Relaxed surfaces of Pb6Se5 (C2/m)

Miller indices refer to the conventional cell with roughly a = 7.5 Å, b = 12.9 Å, c = 7.5 Å, beta = 109.3°. A slab's termination, or an adsorbate's site, needn't be the most stable one. Unless it was free, the lattice is the bulk crystal's, which may come from another functional.

A (10-1) slab with Pb4Se3 beyond the crystal's formula (46 Pb and 38 Se atoms), relaxed in r2SCAN+rVV10:
84
Lattice="12.7505 0 0 0 17.1016 0 0 0 23.5926" pbc="T T F"
Pb 12.694 4.341 7.112
Se 1.87 2.084 7.208
Se 2.104 6.388 7.221
Se 10.318 6.537 7.171
Se 10.521 10.742 7.208
Pb 12.734 12.795 7.193
Se 10.427 2.17 7.299
Se 1.955 10.789 7.312
Se 2.126 15.096 7.268
Pb 8.349 4.172 7.448
Pb 4.15 4.457 7.423
Pb 8.469 8.733 7.382
Pb 12.508 8.655 7.424
Pb 4.359 16.966 7.376
Pb 4.43 8.903 7.489
Pb 4.431 12.613 7.477
Pb 0.013 0.037 7.612
Pb 8.138 0.332 7.618
Se 6.221 6.52 7.57
Se 6.319 14.893 7.614
Se 12.607 4.402 9.95
Pb 1.847 2.009 10.041
Pb 6.38 2.213 10.048
Pb 10.794 6.77 9.969
Pb 6.145 10.804 10.013
Se 12.625 13.016 9.998
Pb 10.686 2.166 10.125
Pb 1.953 6.516 10.064
Pb 10.647 10.736 10.117
Pb 1.882 15.294 10.07
Se 4.133 0.14 10.167
Se 8.511 4.332 10.233
Se 4.061 4.4 10.231
Se 4.101 8.696 10.231
Pb 1.847 10.722 10.186
Se 3.964 12.847 10.22
Se 8.406 8.68 10.271
Se 8.505 12.966 10.321
Se 8.353 0.106 10.409
Pb 6.283 6.401 10.383
Pb 6.298 14.92 10.391
Pb 10.412 14.976 10.356
Pb 0.092 0.191 13.21
Se 10.773 6.486 13.184
Pb 8.714 8.717 13.237
Pb 0.078 8.773 13.201
Se 10.621 10.728 13.272
Se 10.72 15.013 13.321
Se 2.314 2.192 13.362
Se 10.614 2.26 13.359
Se 2.243 6.451 13.425
Se 2.411 10.847 13.372
Pb 4.528 12.971 13.407
Se 2.274 14.997 13.362
Pb 4.422 0.076 13.528
Pb 8.44 4.425 13.467
Pb 12.746 4.379 13.545
Pb 4.493 8.4 13.522
Pb 8.478 12.957 13.476
Se 6.518 2.19 13.643
Pb 4.528 4.583 13.551
Se 6.501 10.678 13.594
Pb 0.231 12.889 13.58
Pb 8.332 16.923 13.624
Se 0.155 0.072 16.023
Pb 10.988 6.26 15.974
Pb 6.362 6.555 15.981
Se 0.056 8.801 15.979
Pb 10.777 2.419 16.145
Pb 1.944 11.081 16.115
Pb 1.945 14.79 16.104
Pb 2.225 2.134 16.17
Pb 2.017 6.728 16.217
Pb 6.617 15.038 16.168
Pb 10.656 14.96 16.211
Se 8.698 4.422 16.294
Se 4.25 8.598 16.325
Se 4.42 12.904 16.281
Se 8.807 0.054 16.421
Se 4.271 0.204 16.372
Se 4.505 4.508 16.384
Pb 6.391 10.899 16.4
Se 8.605 12.951 16.384
Pb 6.431 2.251 16.48

A (10-1) slab with Pb6Se3 beyond the crystal's formula (48 Pb and 38 Se atoms), relaxed in r2SCAN+rVV10:
86
Lattice="12.7505 0 0 0 17.1016 0 0 0 23.5926" pbc="T T F"
Pb 12.58 4.405 7.124
Se 10.307 6.561 7.142
Se 1.833 2.121 7.229
Se 10.496 10.773 7.22
Pb 4.154 0.007 7.347
Se 10.424 2.174 7.297
Se 2.031 6.449 7.274
Pb 8.265 8.643 7.309
Se 1.924 10.801 7.325
Se 2.089 15.101 7.255
Pb 12.486 8.613 7.441
Pb 4.265 8.96 7.446
Pb 4.228 12.664 7.419
Pb 12.426 13.008 7.353
Pb 12.665 0.059 7.537
Pb 8.201 4.086 7.461
Pb 4.062 4.446 7.458
Pb 8.634 13.138 7.531
Pb 8.135 0.311 7.59
Se 6.19 6.457 7.555
Se 6.204 14.987 7.637
Pb 10.45 14.991 9.705
Se 12.549 4.432 9.946
Pb 6.138 10.838 9.876
Pb 6.359 2.23 9.996
Pb 10.622 6.755 9.96
Se 4.05 0.169 10.135
Pb 1.752 2.055 10.06
Pb 10.684 2.135 10.122
Pb 1.937 6.52 10.125
Se 8.336 8.735 10.093
Pb 10.692 10.505 10.063
Se 12.543 12.994 10.137
Pb 1.807 15.283 10.068
Se 8.472 4.314 10.231
Se 4.094 8.713 10.223
Pb 1.861 10.775 10.167
Se 3.917 12.892 10.191
Se 3.999 4.437 10.26
Se 8.433 13 10.317
Se 8.313 0.107 10.371
Pb 6.265 6.449 10.362
Pb 6.199 15.024 10.43
Pb 0.11 0.143 13.231
Se 10.813 6.485 13.221
Pb 0.176 8.669 13.163
Se 2.376 2.155 13.333
Se 10.693 10.694 13.276
Se 10.654 2.278 13.361
Se 2.459 10.801 13.402
Pb 4.514 12.918 13.426
Se 2.281 14.981 13.37
Pb 4.438 0.072 13.467
Pb 4.623 4.537 13.533
Pb 8.442 4.456 13.47
Se 2.326 6.423 13.458
Pb 4.568 8.411 13.525
Se 6.583 10.699 13.455
Pb 8.434 13.189 13.53
Se 10.79 14.958 13.499
Se 6.576 2.16 13.647
Pb 0.016 4.362 13.597
Pb 8.504 16.938 13.633
Pb 0.237 12.855 13.717
Pb 8.676 8.702 13.888
Se 0.186 0.135 16.037
Pb 10.99 6.28 16.003
Se 0.171 8.706 15.956
Pb 2.313 2.146 16.135
Pb 10.925 2.506 16.132
Pb 6.461 6.533 16.056
Pb 10.492 10.556 16.061
Pb 2.11 14.733 16.146
Pb 2.221 6.585 16.246
Pb 6.7 10.686 16.24
Pb 2.147 11.03 16.174
Pb 6.64 15.081 16.152
Se 4.344 0.143 16.318
Se 8.702 4.418 16.295
Se 4.287 8.592 16.338
Se 4.452 12.892 16.267
Pb 10.861 15.051 16.284
Se 4.543 4.471 16.363
Se 8.629 12.92 16.373
Se 8.819 0.031 16.45
Pb 6.546 2.187 16.469

A (10-1) slab with Pb4Se4 beyond the crystal's formula (40 Pb and 34 Se atoms), relaxed in r2SCAN+rVV10:
74
Lattice="8.5508 0 0 0 25.5009 0 0 0 26.497" pbc="T T F"
Se 2.112 15.484 7.626
Se 6.321 15.32 7.674
Pb 8.396 17.202 7.915
Pb 4.297 17.27 7.856
Se 0.025 8.916 9.74
Se 4.207 8.499 9.774
Pb 6.462 10.859 9.934
Pb 2.203 6.398 10.112
Pb 2.173 10.803 10.083
Se 8.534 21.617 10.071
Se 8.485 4.066 10.238
Pb 6.457 6.646 10.153
Se 4.172 21.203 10.262
Pb 2.137 23.403 10.348
Pb 6.423 23.488 10.317
Pb 6.411 2.199 10.368
Se 4.304 4.414 10.399
Pb 2.197 14.929 10.398
Pb 2.135 2.349 10.485
Se 8.544 12.882 10.518
Pb 6.316 14.841 10.471
Pb 2.102 19.136 10.524
Se 8.507 0.057 10.64
Pb 6.45 19.295 10.562
Se 8.493 16.776 10.716
Se 4.279 17.197 10.719
Pb 4.538 8.35 12.647
Pb 8.206 8.362 12.588
Se 6.284 10.677 12.728
Se 2.234 10.566 12.861
Pb 4.148 0.005 13.019
Se 2.038 6.417 13.038
Pb 4.097 12.86 13.097
Pb 8.315 20.972 13.053
Pb 4.598 20.892 13.156
Se 2.116 23.26 13.179
Se 6.387 23.352 13.204
Se 6.368 2.149 13.293
Se 2.088 2.241 13.318
Pb 8.157 4.609 13.341
Pb 4.44 4.529 13.444
Pb 0.107 12.641 13.4
Se 2.166 19.084 13.459
Pb 0.056 25.496 13.478
Se 1.97 14.935 13.636
Se 6.47 14.824 13.769
Pb 8.217 17.151 13.85
Pb 4.549 17.139 13.909
Se 8.476 8.304 15.778
Se 4.262 8.725 15.781
Pb 6.305 6.206 15.935
Se 4.248 25.444 15.857
Pb 2.101 6.365 15.973
Pb 6.439 10.66 16.026
Se 4.211 12.619 15.979
Pb 2.069 23.152 16.012
Pb 2.067 2.098 16.149
Pb 2.007 10.572 16.099
Se 8.45 21.087 16.098
Pb 6.344 23.302 16.129
Pb 6.332 2.013 16.18
Se 0.032 4.298 16.235
Pb 6.297 18.855 16.344
Se 4.269 21.434 16.259
Se 4.22 3.884 16.426
Pb 2.031 14.698 16.414
Pb 2 19.103 16.385
Pb 6.292 14.642 16.563
Se 8.547 17.002 16.723
Se 4.178 16.585 16.757
Pb 8.458 8.231 18.641
Pb 4.359 8.299 18.582
Se 6.434 10.181 18.823
Se 2.092 10.017 18.871

A (10-1) slab with Pb4Se2 beyond the crystal's formula (52 Pb and 42 Se atoms), relaxed in r2SCAN+rVV10:
94
Lattice="8.5508 0 0 0 25.5009 0 0 0 29.4869" pbc="T T F"
Se 0.231 0.014 7.333
Pb 2.462 1.625 7.528
Pb 2.464 23.909 7.521
Pb 4.454 12.752 10.087
Pb 0.067 0.02 10.246
Pb 4.332 0.029 10.187
Se 2.269 10.495 10.177
Se 6.582 14.865 10.227
Se 2.255 14.982 10.153
Se 2.265 2.226 10.304
Se 6.519 2.152 10.309
Pb 0.128 8.48 10.34
Se 6.563 10.616 10.251
Pb 0.155 16.988 10.285
Pb 4.577 17.217 10.308
Pb 4.63 20.976 10.307
Pb 0.088 21.297 10.315
Se 2.256 23.302 10.299
Se 6.534 23.373 10.279
Pb 0.066 4.277 10.397
Pb 4.679 4.546 10.416
Pb 4.544 8.367 10.395
Pb 0.249 12.751 10.405
Se 2.314 19.13 10.389
Se 2.308 6.365 10.54
Se 4.346 12.757 12.903
Pb 6.378 19.154 12.897
Pb 6.426 6.345 12.969
Pb 2.028 10.866 12.986
Pb 2.03 14.624 12.961
Se 0.099 8.517 13.136
Pb 6.554 10.692 13.091
Pb 6.525 14.821 13.058
Se 4.413 16.892 13.081
Se 0.103 17.02 13.109
Se 0.119 21.244 13.139
Se 4.374 21.38 13.075
Pb 6.502 23.45 13.145
Pb 6.533 2.05 13.181
Se 4.383 4.132 13.163
Se 0.114 4.235 13.193
Se 4.427 8.612 13.164
Pb 2.064 1.878 13.271
Pb 2.256 6.374 13.333
Pb 2.244 19.137 13.254
Pb 2.058 23.666 13.262
Se 4.358 25.497 13.28
Pb 8.254 12.752 16.153
Pb 8.446 17.247 16.216
Se 6.152 19.129 16.207
Pb 8.452 20.961 16.225
Pb 8.265 25.489 16.233
Se 6.082 10.513 16.322
Se 1.845 14.89 16.294
Se 6.127 14.994 16.324
Pb 3.976 17.076 16.306
Pb 4.008 21.177 16.342
Se 1.84 23.382 16.348
Se 1.856 2.106 16.378
Se 6.097 2.234 16.406
Pb 3.984 4.305 16.429
Pb 3.956 8.434 16.396
Se 1.86 10.609 16.351
Se 6.136 23.247 16.412
Pb 8.48 4.502 16.525
Pb 8.482 8.26 16.501
Pb 4.083 12.781 16.518
Se 6.163 6.368 16.584
Pb 4.132 25.473 16.59
Se 8.202 12.76 18.947
Pb 1.71 6.374 19.082
Pb 1.831 10.646 19.147
Pb 5.966 10.759 19.091
Pb 5.831 14.58 19.071
Pb 1.893 14.849 19.09
Se 8.196 25.497 19.098
Pb 5.933 1.909 19.179
Pb 1.804 2.138 19.202
Se 3.946 8.51 19.236
Se 8.244 16.9 19.183
Se 3.991 16.973 19.178
Pb 1.892 19.105 19.241
Se 3.976 21.253 19.208
Se 8.254 21.324 19.187
Pb 1.871 23.329 19.172
Pb 5.879 23.651 19.18
Se 8.254 4.143 19.334
Se 3.928 4.26 19.26
Se 8.241 8.63 19.31
Pb 6.177 19.096 19.3
Pb 6.056 6.374 19.399
Pb 8.048 17.501 21.959
Pb 8.046 20.718 21.966
Se 1.728 19.111 22.154

A (10-1) slab with Pb2Se4 beyond the crystal's formula (20 Pb and 19 Se atoms), relaxed in r2SCAN+rVV10:
39
Lattice="8.5508 0 0 0 12.7505 0 0 0 26.497" pbc="T T F"
Se 6.544 6.81 7.352
Pb 4.514 8.695 7.514
Pb 8.352 8.921 7.528
Se 6.307 10.829 7.519
Se 0.082 4.068 10.048
Pb 6.698 2.018 10.1
Se 4.205 4.443 10.137
Pb 2.239 2.237 10.287
Pb 2.242 6.49 10.332
Pb 6.462 6.548 10.254
Se 4.287 8.53 10.387
Se 8.431 8.807 10.374
Pb 6.461 10.829 10.404
Se 0.123 12.714 10.561
Se 6.332 2.125 12.896
Pb 8.396 4.289 13.041
Pb 4.46 4.403 13.043
Se 2.193 2.271 13.1
Se 2.102 6.375 13.248
Pb 4.074 12.659 13.154
Pb 0.13 0.091 13.343
Se 2.011 10.479 13.397
Pb 8.294 8.348 13.454
Pb 4.359 8.462 13.456
Se 6.423 10.625 13.601
Se 4.081 0.036 15.936
Pb 6.294 1.922 16.093
Se 4.323 3.943 16.123
Se 8.467 4.221 16.11
Pb 6.293 6.202 16.242
Pb 1.962 6.261 16.165
Pb 1.965 10.514 16.21
Se 8.55 8.308 16.36
Se 4.122 8.682 16.449
Pb 6.057 10.733 16.397
Se 6.447 1.922 18.978
Pb 4.402 3.83 18.969
Pb 8.241 4.056 18.983
Se 6.211 5.94 19.145

A (10-1) slab with Pb4Se6 beyond the crystal's formula (40 Pb and 36 Se atoms), relaxed in r2SCAN+rVV10:
76
Lattice="8.5508 0 0 0 25.5009 0 0 0 26.497" pbc="T T F"
Pb 0.013 16.591 7.387
Pb 4.458 16.671 7.387
Se 2.373 14.564 7.537
Se 6.472 14.713 7.462
Se 6.692 18.862 7.519
Se 8.511 3.962 10.143
Se 4.257 8.379 10.141
Se 8.54 8.735 10.063
Pb 2.158 10.657 10.138
Pb 6.443 10.723 10.106
Pb 6.577 18.99 10.148
Pb 2.171 6.373 10.198
Pb 2.341 14.641 10.183
Se 0.071 21.512 10.208
Pb 6.417 2.033 10.312
Se 4.232 4.288 10.288
Pb 6.456 14.73 10.269
Se 0.11 16.615 10.328
Se 4.286 17.038 10.328
Pb 2.115 2.157 10.366
Pb 6.421 6.381 10.447
Pb 2.237 19.091 10.391
Se 4.268 21.144 10.413
Pb 2.238 23.249 10.448
Pb 6.488 23.313 10.368
Se 0.005 12.707 10.634
Se 8.512 25.494 10.657
Pb 8.278 8.384 12.942
Se 2.218 10.521 12.936
Se 6.281 10.671 12.912
Pb 4.359 8.446 13.041
Pb 4.128 12.845 13.02
Pb 4.144 25.491 13.01
Pb 8.199 4.573 13.065
Se 2.028 6.397 13.138
Se 6.327 2.11 13.204
Se 2.183 2.287 13.199
Pb 4.429 4.494 13.182
Pb 8.325 21.007 13.315
Se 2.021 23.214 13.298
Se 6.428 23.391 13.293
Se 2.176 19.104 13.359
Pb 4.555 20.928 13.432
Pb 0.06 0.01 13.487
Pb 0.076 12.656 13.477
Pb 8.395 17.055 13.456
Se 6.474 14.83 13.585
Se 1.986 14.98 13.561
Pb 4.476 17.116 13.555
Se 4.242 0.007 15.84
Se 4.199 12.794 15.863
Pb 1.966 2.252 16.049
Pb 6.334 19.12 16.05
Pb 6.266 2.188 16.129
Se 8.487 4.357 16.084
Pb 1.967 6.409 16.106
Pb 2.088 23.344 16.131
Se 8.469 8.463 16.169
Se 4.094 8.885 16.169
Pb 6.298 10.771 16.228
Se 8.522 21.213 16.209
Pb 6.338 23.468 16.185
Se 4.133 3.989 16.289
Pb 6.178 6.511 16.349
Pb 1.863 10.859 16.314
Pb 2.032 19.128 16.299
Pb 2.045 14.844 16.359
Pb 6.311 14.778 16.391
Se 4.215 16.766 16.434
Se 8.498 17.122 16.356
Se 4.244 21.539 16.354
Se 6.063 6.639 18.978
Se 6.283 10.788 19.035
Se 1.83 10.937 18.959
Pb 8.296 8.83 19.11
Pb 4.191 8.91 19.11

A (10-1) slab with O added as an adsorbate (1 O, 18 Pb and 15 Se atoms), relaxed in RPBE with the first 22 atoms held:
34
Lattice="8.7842 0 0 0 13.1286 0 0 0 20.6946" pbc="T T F"
Se 2.251 2.391 5.932
Se 2.251 10.737 5.932
Se 6.489 2.162 6.01
Se 6.489 10.967 6.01
Pb 4.548 0 6.117
Pb 0.152 4.24 6.14
Pb 4.395 4.203 6.149
Pb 0.152 8.888 6.14
Pb 4.395 8.926 6.149
Se 2.034 6.564 6.18
Pb 8.771 0 7.457
Pb 2.21 6.564 9.036
Se 4.36 0 9.097
Pb 2.093 2.099 9.135
Pb 6.627 2.099 9.059
Se 4.36 4.44 9.097
Se 8.752 4.365 9.097
Se 4.36 8.689 9.097
Se 8.752 8.764 9.097
Pb 2.093 11.029 9.135
Pb 6.627 11.029 9.059
Pb 6.51 6.564 9.158
Pb 8.733 0.163 11.597
O 2.224 5.902 11.752
Se 6.487 6.565 11.967
Pb 4.475 0.228 12.111
Se 6.594 2.082 12.117
Pb 4.057 4.641 12.065
Pb 0.4 4.669 12.058
Pb 4.452 8.942 12.064
Pb 8.725 8.969 12.083
Se 2.115 10.879 12.114
Se 2.114 2.101 12.167
Se 6.565 10.844 12.252

A (10-1) slab with O added as an adsorbate (1 O, 18 Pb and 15 Se atoms, net moment 0.8 μB), relaxed in RPBE with the first 22 atoms held:
34
Lattice="8.7842 0 0 0 13.1286 0 0 0 20.6946" pbc="T T F"
Se 2.251 2.391 5.932
Se 2.251 10.737 5.932
Se 6.489 2.162 6.01
Se 6.489 10.967 6.01
Pb 4.548 0 6.117
Pb 0.152 4.24 6.14
Pb 4.395 4.203 6.149
Pb 0.152 8.888 6.14
Pb 4.395 8.926 6.149
Se 2.034 6.564 6.18
Pb 8.771 0 7.457
Pb 2.21 6.564 9.036
Se 4.36 0 9.097
Pb 2.093 2.099 9.135
Pb 6.627 2.099 9.059
Se 4.36 4.44 9.097
Se 8.752 4.365 9.097
Se 4.36 8.689 9.097
Se 8.752 8.764 9.097
Pb 2.093 11.029 9.135
Pb 6.627 11.029 9.059
Pb 6.51 6.564 9.158
O 1.053 13.124 9.611
Pb 0.085 13.126 11.663
Pb 4.401 4.279 12.028
Se 6.612 6.565 12.026
Pb 4.401 8.851 12.025
Pb 4.24 0.002 12.08
Pb 8.682 4.262 12.058
Pb 8.68 8.872 12.058
Se 6.529 2.376 12.239
Se 6.524 10.753 12.242
Se 2.194 2.166 12.273
Se 2.195 10.967 12.279

A (131) slab (24 Pb and 20 Se atoms), relaxed in r2SCAN+rVV10:
44
Lattice="9.5557 0 0 -3.8976 11.4069 0 0 0 23.8066" pbc="T T F"
Se 4.566 4.85 7.35
Se 2.707 0.979 7.408
Se 8.45 2.879 7.361
Pb 7.482 5.776 7.392
Se 0.766 6.724 7.41
Pb 9.502 0.064 7.452
Pb 5.683 1.747 7.514
Pb 3.748 7.641 7.463
Se 6.568 8.609 7.593
Pb 0.172 9.763 7.583
Pb 1.713 3.955 7.684
Pb 2.636 10.571 10.038
Pb -0.856 3.017 10.186
Pb 4.487 4.76 10.199
Pb 0.826 6.464 10.213
Se 9.426 0.063 10.258
Pb 2.79 1.075 10.3
Se 5.681 1.956 10.302
Se 7.389 5.686 10.254
Se 3.61 7.622 10.286
Pb 6.515 8.6 10.393
Se -0.202 9.658 10.368
Se 8.596 2.791 13.439
Pb 1.879 3.849 13.414
Se 2.865 0.98 13.548
Se 4.784 4.827 13.521
Se 2.714 10.493 13.504
Pb 5.604 11.374 13.507
Pb -1.987 5.985 13.594
Se 1.005 6.763 13.553
Pb 3.907 7.689 13.607
Pb -0.305 9.432 13.621
Pb 5.758 1.878 13.768
Pb -2.875 8.494 16.123
Pb 8.222 2.686 16.223
Se 1.826 3.84 16.214
Pb 4.647 4.808 16.344
Pb 2.711 10.702 16.292
Se 0.029 0.063 16.399
Pb 2.79 0.978 16.355
Se -1.928 5.725 16.397
Pb 0.912 6.673 16.414
Se -0.056 9.57 16.446
Se 3.828 7.599 16.457

A (021) slab (18 Pb and 15 Se atoms), relaxed in r2SCAN+rVV10:
33
Lattice="7.3481 0 0 -1.2179 9.4778 0 0 0 27.8255" pbc="T T F"
Pb 4.875 4.467 7.499
Se 3.748 6.987 7.655
Pb 3.717 0.439 8.197
Se 2.535 3.148 8.349
Se 0.133 8.643 9.023
Pb 1.556 6.048 9.25
Pb -0.03 1.811 9.546
Se 6.126 4.563 10.07
Pb 4.689 7.307 10.418
Se 4.854 0.668 10.828
Pb 3.537 3.464 11.2
Pb 1.272 8.549 11.811
Se 1.126 1.851 12.14
Pb 0.068 4.695 12.815
Se 6.116 7.375 13.19
Pb 6.269 0.671 13.892
Se 4.892 3.387 13.913
Pb 3.515 6.103 13.933
Se 2.45 8.877 14.636
Pb 2.367 2.08 15.011
Se 1.31 4.923 15.685
Pb -0.054 7.703 16.014
Pb 6.247 3.31 16.625
Se 4.93 6.106 16.997
Pb 3.877 8.946 17.408
Se 3.658 2.211 17.756
Pb 2.466 4.963 18.28
Pb 0.88 0.726 18.576
Se 1.085 7.609 18.803
Se -0.099 3.627 19.476
Pb 6.067 6.335 19.628
Se 4.818 9.265 20.17
Pb 4.909 2.307 20.327

A (11-2) slab (18 Pb and 15 Se atoms), relaxed in r2SCAN+rVV10:
33
Lattice="7.3581 0 0 1.2465 12.7142 0 0 0 24.3908" pbc="T T F"
Pb 1.269 6.329 7.497
Se 7.489 3.655 7.577
Se 6.137 10.837 8.104
Pb 5.992 0.787 8.198
Pb 4.617 8.277 8.474
Pb 2.382 2.592 8.926
Se 3.547 5.437 8.908
Se 2.353 12.55 9.16
Pb 1.215 9.735 9.491
Se 7.121 7.02 9.75
Pb 6.175 4.171 10.039
Pb 5.096 11.707 10.55
Se 3.767 8.901 11.023
Pb 2.422 6.264 11.411
Se 1.337 3.305 11.474
Pb 7.197 0.651 11.583
Se 7.378 10.621 12.195
Pb 6.313 7.876 12.808
Se 4.815 5.222 12.917
Pb 3.73 2.264 12.98
Se 3.632 12.341 13.368
Pb 2.302 9.534 13.841
Pb 7.335 4.357 14.352
Se 6.389 1.507 14.641
Pb 6.183 11.507 14.9
Se 5.045 8.692 15.231
Se 2.605 3.09 15.483
Pb 3.77 5.935 15.465
Pb 1.535 0.25 15.917
Pb 7.518 7.74 16.192
Se 1.262 10.405 16.287
Se 6.021 4.872 16.814
Pb 4.883 2.198 16.894
